Relaxed structures: BaTi2Nb2O6

In BaTi2Nb2O6, one O atom in 18 (6-fold site) was replaced by N or F. All runs used one cell of 33 atoms, in which the atoms and the lattice relaxed.

BaTi2Nb2O6 (Cmmm), relaxed in r2SCAN:
{"group": "Cmmm", "cell": {"a": 5.795, "b": 5.807, "c": 8.207}, "sites": [["Ba", "2a", 0, 0, 0], ["Nb", "4f", 0.25, 0.25, 0.5], ["O", "2b", 0, 0.5, 0], ["O", "2d", 0, 0, 0.5], ["O", "8m", 0.25, 0.25, 0.2439], ["Ti", "4l", 0, 0.5, 0.2383]]}

BaTi2Nb2O6 (Cmmm), relaxed in PBEsol:
{"group": "Cmmm", "cell": {"a": 5.766, "b": 5.778, "c": 8.136}, "sites": [["Ba", "2a", 0, 0, 0], ["Nb", "4f", 0.25, 0.25, 0.5], ["O", "2b", 0, 0.5, 0], ["O", "2d", 0, 0, 0.5], ["O", "8m", 0.25, 0.25, 0.2432], ["Ti", "4l", 0, 0.5, 0.2385]]}

N substituting for O (6-fold site) in BaTi2Nb2O6 (Cmmm), 1 in 18, relaxed in r2SCAN:
{"group": "Cmmm", "cell": {"a": 5.814, "b": 17.401, "c": 8.242}, "sites": [["Ba", "2a", 0, 0, 0], ["Ba", "4i", 0, 0.332, 0], ["N", "2b", 0, 0.5, 0], ["Nb", "4f", 0.25, 0.25, 0.5], ["Nb", "8q", 0.2421, 0.0853, 0.5], ["O", "2d", 0, 0, 0.5], ["O", "4i", 0, 0.1647, 0], ["O", "4j", 0, 0.3335, 0.5], ["O", "8m", 0.25, 0.25, 0.2445], ["O", "16r", 0.248, 0.4168, 0.2466], ["Ti", "4l", 0, 0.5, 0.226], ["Ti", "8n", 0, 0.1665, 0.2394]]}

N substituting for O (6-fold site) in BaTi2Nb2O6 (Cmmm), 1 in 18, relaxed in PBEsol:
{"group": "Cmmm", "cell": {"a": 5.783, "b": 17.292, "c": 8.171}, "sites": [["Ba", "2a", 0, 0, 0], ["Ba", "4i", 0, 0.3328, 0], ["N", "2b", 0, 0.5, 0], ["Nb", "4f", 0.25, 0.25, 0.5], ["Nb", "8q", 0.2446, 0.0846, 0.5], ["O", "2d", 0, 0, 0.5], ["O", "4i", 0, 0.1651, 0], ["O", "4j", 0, 0.3335, 0.5], ["O", "8m", 0.25, 0.25, 0.2439], ["O", "16r", 0.249, 0.4165, 0.2456], ["Ti", "4l", 0, 0.5, 0.228], ["Ti", "8n", 0, 0.1665, 0.239]]}

F substituting for O (6-fold site) in BaTi2Nb2O6 (Cmmm), 1 in 18, relaxed in r2SCAN:
{"group": "Cmmm", "cell": {"a": 5.822, "b": 17.447, "c": 8.181}, "sites": [["Ba", "2a", 0, 0, 0], ["Ba", "4i", 0, 0.332, 0], ["F", "2b", 0, 0.5, 0], ["Nb", "4f", 0.25, 0.25, 0.5], ["Nb", "8q", 0.2471, 0.4168, 0.5], ["O", "2d", 0, 0, 0.5], ["O", "4i", 0, 0.1674, 0], ["O", "4j", 0, 0.333, 0.5], ["O", "8m", 0.25, 0.25, 0.2434], ["O", "16r", 0.25, 0.417, 0.2429], ["Ti", "4l", 0, 0.5, 0.2598], ["Ti", "8n", 0, 0.1667, 0.2392]]}

F substituting for O (6-fold site) in BaTi2Nb2O6 (Cmmm), 1 in 18, relaxed in PBEsol:
{"group": "Cmmm", "cell": {"a": 5.791, "b": 17.357, "c": 8.11}, "sites": [["Ba", "2a", 0, 0, 0], ["Ba", "4i", 0, 0.3315, 0], ["F", "2b", 0, 0.5, 0], ["Nb", "4f", 0.25, 0.25, 0.5], ["Nb", "8q", 0.248, 0.4166, 0.5], ["O", "2d", 0, 0, 0.5], ["O", "4i", 0, 0.1672, 0], ["O", "4j", 0, 0.333, 0.5], ["O", "8m", 0.25, 0.25, 0.2427], ["O", "16r", 0.2494, 0.4171, 0.2422], ["Ti", "4l", 0, 0.5, 0.2591], ["Ti", "8n", 0, 0.1667, 0.2397]]}

F substituting for O (6-fold site) in BaTi2Nb2O6 (Cmmm), 1 in 18, relaxed in HSE06:
{"group": "Cmmm", "cell": {"a": 5.788, "b": 17.325, "c": 8.179}, "sites": [["Ba", "2a", 0, 0, 0], ["Ba", "4i", 0, 0.3323, 0], ["F", "2b", 0, 0.5, 0], ["Nb", "4f", 0.25, 0.25, 0.5], ["Nb", "8q", 0.2467, 0.4167, 0.5], ["O", "2d", 0, 0, 0.5], ["O", "4i", 0, 0.1673, 0], ["O", "4j", 0, 0.333, 0.5], ["O", "8m", 0.25, 0.25, 0.2429], ["O", "16r", 0.2496, 0.0832, 0.2431], ["Ti", "4l", 0, 0.5, 0.2607], ["Ti", "8n", 0, 0.1669, 0.2386]]}
